Relaxed crystal structures

Y2GeBr2 (R-3m), relaxed in r2SCAN+D4:
{"group": "R-3m", "cell": {"a": 4.125, "c": 29.648}, "sites": [["Y", "6c", 0, 0, 0.3869], ["Ge", "3a", 0, 0, 0], ["Br", "6c", 0, 0, 0.2207]]}

La2GeI2 (R-3m), relaxed in r2SCAN+D4:
{"group": "R-3m", "cell": {"a": 4.485, "c": 32.837}, "sites": [["La", "6c", 0, 0, 0.3845], ["Ge", "3a", 0, 0, 0], ["I", "6c", 0, 0, 0.2195]]}

Y2CI2 (R-3m), relaxed in r2SCAN+D4:
{"group": "R-3m", "cell": {"a": 3.864, "c": 31.67}, "sites": [["Y", "6c", 0, 0, 0.3747], ["C", "3a", 0, 0, 0], ["I", "6c", 0, 0, 0.224]]}

Lu2CCl2 (R-3m), relaxed in r2SCAN+D4:
{"group": "R-3m", "cell": {"a": 3.584, "c": 27.423}, "sites": [["Lu", "6c", 0, 0, 0.3804], ["C", "3a", 0, 0, 0], ["Cl", "6c", 0, 0, 0.2235]]}

Lu2SiCl2 (R-3m), relaxed in r2SCAN+D4:
{"group": "R-3m", "cell": {"a": 3.935, "c": 27.793}, "sites": [["Lu", "6c", 0, 0, 0.3895], ["Si", "3a", 0, 0, 0], ["Cl", "6c", 0, 0, 0.221]]}

Ac2CCl2 (R-3m), relaxed in r2SCAN+D4:
{"group": "R-3m", "cell": {"a": 4.175, "c": 28.442}, "sites": [["Ac", "6c", 0, 0, 0.387], ["C", "3a", 0, 0, 0], ["Cl", "6c", 0, 0, 0.2157]]}

Lu2CI2 (R-3m), relaxed in r2SCAN+D4:
{"group": "R-3m", "cell": {"a": 3.768, "c": 31.217}, "sites": [["Lu", "6c", 0, 0, 0.3734], ["C", "3a", 0, 0, 0], ["I", "6c", 0, 0, 0.2254]]}

Y2GeI2 (R-3m), relaxed in r2SCAN+D4:
{"group": "R-3m", "cell": {"a": 4.225, "c": 31.968}, "sites": [["Y", "6c", 0, 0, 0.3819], ["Ge", "3a", 0, 0, 0], ["I", "6c", 0, 0, 0.2222]]}

Ac2GeI2 (R-3m), relaxed in r2SCAN+D4:
{"group": "R-3m", "cell": {"a": 4.649, "c": 33.046}, "sites": [["Ac", "6c", 0, 0, 0.3856], ["Ge", "3a", 0, 0, 0], ["I", "6c", 0, 0, 0.217]]}

Lu2CBr2 (R-3m), relaxed in r2SCAN+D4:
{"group": "R-3m", "cell": {"a": 3.645, "c": 29.046}, "sites": [["Lu", "6c", 0, 0, 0.3773], ["C", "3a", 0, 0, 0], ["Br", "6c", 0, 0, 0.2241]]}
